Relaxed structures from a DFT study of Ti on Al's site at the 1/2⟨110⟩ edge dislocation in Al (Fm-3m)

They can include metastable forms and reference structures, such as a clean host or a free molecule. Learned potentials proposed many of the starting structures, and made any amorphous part.

The defect in the perfect supercell (Al287Ti), relaxed in PBEsol with the first 48 atoms held:
288
Lattice="22.7141 0 0 11.357 20.8642 0 0 0 9.8355" pbc="T T T"
Al 5.679 6.955 0
Al 8.518 6.955 0
Al 11.357 6.955 0
Al 14.196 6.955 0
Al 9.937 2.318 0.82
Al 18.455 9.273 0.82
Al 21.294 9.273 0.82
Al 24.134 9.273 0.82
Al 21.294 16.228 0.82
Al 8.518 4.637 1.639
Al 11.357 4.637 1.639
Al 19.875 11.591 1.639
Al 22.714 11.591 1.639
Al 9.937 0 2.459
Al 7.098 6.955 2.459
Al 9.937 6.955 2.459
Al 12.777 6.955 2.459
Al 21.294 13.91 2.459
Al 17.036 9.273 3.279
Al 19.875 9.273 3.279
Al 22.714 9.273 3.279
Al 25.553 9.273 3.279
Al 9.937 4.637 4.098
Al 21.294 11.591 4.098
Al 5.679 6.955 4.918
Al 8.518 6.955 4.918
Al 11.357 6.955 4.918
Al 14.196 6.955 4.918
Al 9.937 2.318 5.737
Al 18.455 9.273 5.737
Al 21.294 9.273 5.737
Al 24.134 9.273 5.737
Al 21.294 16.228 5.737
Al 8.518 4.637 6.557
Al 11.357 4.637 6.557
Al 19.875 11.591 6.557
Al 22.714 11.591 6.557
Al 9.937 0 7.377
Al 7.098 6.955 7.377
Al 9.937 6.955 7.377
Al 12.777 6.955 7.377
Al 21.294 13.91 7.377
Al 17.036 9.273 8.196
Al 19.875 9.273 8.196
Al 22.714 9.273 8.196
Al 25.553 9.273 8.196
Al 9.937 4.637 9.016
Al 21.294 11.591 9.016
Al 8.516 -0.001 0.001
Al 11.357 0.002 0.003
Al 14.195 0 0.001
Al 17.037 6.954 0.002
Al 19.878 6.953 0.002
Al 22.713 6.952 0.001
Al 25.551 6.954 -0.001
Al 14.207 13.902 0.001
Al 25.55 13.909 0.001
Al 28.381 13.902 0.002
Al 31.248 20.841 0.002
Al 34.051 20.837 0.003
Al 1.415 2.31 0.824
Al 4.256 2.316 0.82
Al 7.096 2.316 0.821
Al 12.776 2.317 0.822
Al 15.619 2.314 0.823
Al 18.459 2.314 0.823
Al 21.296 2.3 0.834
Al 7.099 9.271 0.823
Al 9.937 9.277 0.817
Al 12.775 9.272 0.82
Al 15.616 9.273 0.82
Al 26.974 9.272 0.819
Al 9.938 16.249 0.795
Al 12.798 16.214 0.827
Al 15.625 16.221 0.824
Al 18.457 16.233 0.818
Al 24.133 16.232 0.82
Al 26.962 16.22 0.825
Al 29.791 16.21 0.825
Al 2.836 4.633 1.641
Al 5.678 4.636 1.639
Al 14.196 4.636 1.638
Al 17.038 4.634 1.641
Al 19.877 4.633 1.643
Al 22.712 4.631 1.643
Al 8.519 11.593 1.631
Al 11.356 11.592 1.633
Al 14.197 11.588 1.64
Al 17.038 11.588 1.641
Al 25.552 11.588 1.64
Al 28.391 11.586 1.639
Al 11.343 18.548 1.613
Al 14.183 18.532 1.635
Al 17.031 18.545 1.636
Al 19.872 18.547 1.641
Al 22.715 18.547 1.641
Al 25.557 18.548 1.64
Al 28.404 18.535 1.636
Al 31.245 18.548 1.621
Al 9.937 13.905 2.441
Al 15.601 20.855 2.45
Al 12.78 0 2.46
Al 18.476 -0.002 2.462
Al 21.297 0.013 2.504
Al 4.259 6.954 2.461
Al 15.617 6.954 2.461
Al 18.458 6.955 2.462
Al 21.294 6.955 2.46
Al 24.133 6.954 2.459
Al 12.784 13.899 2.458
Al 15.624 13.901 2.461
Al 18.46 13.91 2.46
Al 24.129 13.911 2.46
Al 26.964 13.903 2.463
Al 29.801 13.898 2.458
Al 12.756 20.858 2.46
Al 18.45 20.861 2.457
Al 26.986 20.858 2.451
Al 11.363 16.221 3.244
Al 31.225 16.221 3.249
Al 2.839 2.317 3.276
Al 5.677 2.317 3.277
Al 8.519 2.315 3.279
Al 11.354 2.317 3.276
Al 14.193 2.316 3.276
Al 17.035 2.319 3.275
Al 19.876 2.324 3.296
Al 22.713 2.327 3.3
Al 5.679 9.272 3.277
Al 8.518 9.274 3.279
Al 11.356 9.274 3.278
Al 14.196 9.271 3.278
Al 14.204 16.221 3.287
Al 17.035 16.226 3.28
Al 19.876 16.231 3.277
Al 22.713 16.227 3.279
Al 25.553 16.227 3.281
Al 28.385 16.223 3.29
Al 4.258 4.638 4.097
Al 7.098 4.633 4.099
Al 12.776 4.635 4.097
Al 15.616 4.64 4.097
Al 18.459 4.638 4.099
Al 21.295 4.635 4.105
Al 24.133 4.639 4.1
Al 7.098 11.589 4.096
Al 9.936 11.592 4.092
Al 12.773 11.59 4.098
Al 15.616 11.588 4.1
Al 18.456 11.593 4.099
Al 24.134 11.595 4.098
Al 26.973 11.59 4.099
Al 12.773 18.545 4.094
Al 15.612 18.543 4.096
Al 18.455 18.547 4.098
Al 21.294 18.546 4.098
Al 24.134 18.545 4.098
Al 26.976 18.549 4.1
Al 29.815 18.547 4.102
Al 32.651 18.546 4.098
Al 0.006 0.007 4.948
Al 2.847 0.005 4.907
Al 5.678 0.001 4.916
Al 8.518 0.001 4.917
Al 14.196 0.002 4.916
Al 17.027 0.006 4.91
Al 17.035 6.957 4.918
Al 19.876 6.953 4.919
Al 22.714 6.953 4.917
Al 25.553 6.956 4.919
Al 8.519 13.901 4.897
Al 11.355 13.904 4.901
Al 14.197 13.909 4.922
Al 17.039 13.912 4.92
Al 19.877 13.911 4.92
Al 22.712 13.913 4.917
Al 25.554 13.911 4.92
Al 28.392 13.911 4.92
Al 22.712 20.862 4.919
Al 19.868 0.006 4.952
Al 1.43 2.329 5.739
Al 4.267 2.325 5.733
Al 7.102 2.317 5.737
Al 12.771 2.318 5.737
Al 15.607 2.327 5.735
Al 18.448 2.329 5.739
Al 7.099 9.274 5.737
Al 9.938 9.273 5.737
Al 12.774 9.273 5.735
Al 15.615 9.274 5.736
Al 26.973 9.274 5.736
Al 9.935 16.215 5.692
Al 12.755 16.23 5.735
Al 15.602 16.234 5.745
Al 18.452 16.228 5.737
Al 24.139 16.232 5.74
Al 26.987 16.237 5.747
Al 29.832 16.234 5.736
Al 21.294 2.323 5.755
Al 2.84 4.641 6.557
Al 5.68 4.639 6.556
Al 14.194 4.64 6.556
Al 17.035 4.64 6.557
Al 19.876 4.635 6.563
Al 22.712 4.636 6.566
Al 8.52 11.597 6.554
Al 11.354 11.595 6.554
Al 14.193 11.594 6.556
Al 17.036 11.592 6.558
Al 25.554 11.592 6.557
Al 28.395 11.595 6.556
Al 11.343 18.544 6.575
Al 17.031 18.544 6.557
Al 19.873 18.545 6.556
Al 22.717 18.545 6.556
Al 25.558 18.548 6.56
Al 31.245 18.544 6.583
Al 14.184 18.557 6.561
Al 28.405 18.56 6.562
Al 1.44 0.018 7.371
Al 4.269 0.008 7.372
Al 15.607 0.007 7.372
Al 18.434 0.014 7.369
Al 4.258 6.956 7.378
Al 15.616 6.955 7.376
Al 18.457 6.956 7.376
Al 21.295 6.951 7.379
Al 24.133 6.957 7.374
Al 9.935 13.928 7.363
Al 12.772 13.914 7.373
Al 15.613 13.914 7.374
Al 18.455 13.911 7.375
Al 24.135 13.912 7.376
Al 26.976 13.912 7.376
Al 29.817 13.918 7.372
Al 32.65 20.843 7.402
Al 18.455 20.86 7.377
Al 24.131 20.859 7.378
Al 2.85 2.326 8.194
Al 5.681 2.318 8.196
Al 8.517 2.318 8.197
Al 11.355 2.316 8.197
Al 14.194 2.321 8.199
Al 17.024 2.326 8.196
Al 19.869 2.304 8.2
Al 22.718 2.304 8.2
Al 5.68 9.274 8.197
Al 8.519 9.276 8.196
Al 11.353 9.275 8.194
Al 14.194 9.274 8.194
Al 14.185 16.23 8.202
Al 17.036 16.228 8.196
Al 19.874 16.227 8.194
Al 22.715 16.229 8.195
Al 25.554 16.231 8.199
Al 28.405 16.233 8.203
Al 11.34 16.251 8.195
Al 31.251 16.256 8.193
Al 4.26 4.637 9.018
Al 7.098 4.637 9.017
Al 12.777 4.636 9.017
Al 15.615 4.638 9.018
Al 18.457 4.633 9.021
Al 21.294 4.619 9.023
Al 24.131 4.631 9.017
Al 7.1 11.597 9.015
Al 9.938 11.609 9.009
Al 12.775 11.595 9.012
Al 15.617 11.589 9.014
Al 18.455 11.592 9.015
Al 24.133 11.591 9.014
Al 26.972 11.591 9.013
Al 12.747 18.545 9.02
Al 15.612 18.546 9.016
Al 18.453 18.546 9.015
Al 21.294 18.546 9.016
Al 24.135 18.547 9.017
Al 26.976 18.546 9.016
Al 29.841 18.547 9.012
Ti 32.651 18.546 9.016
Al 8.513 13.924 9.833
Al 11.362 13.925 9.832
Al 17.037 13.907 9.833
Al 19.876 13.912 9.834
Al 22.715 13.91 9.834
Al 14.184 20.859 9.829
Al 17.034 20.862 9.833
Al 28.403 20.862 9.83
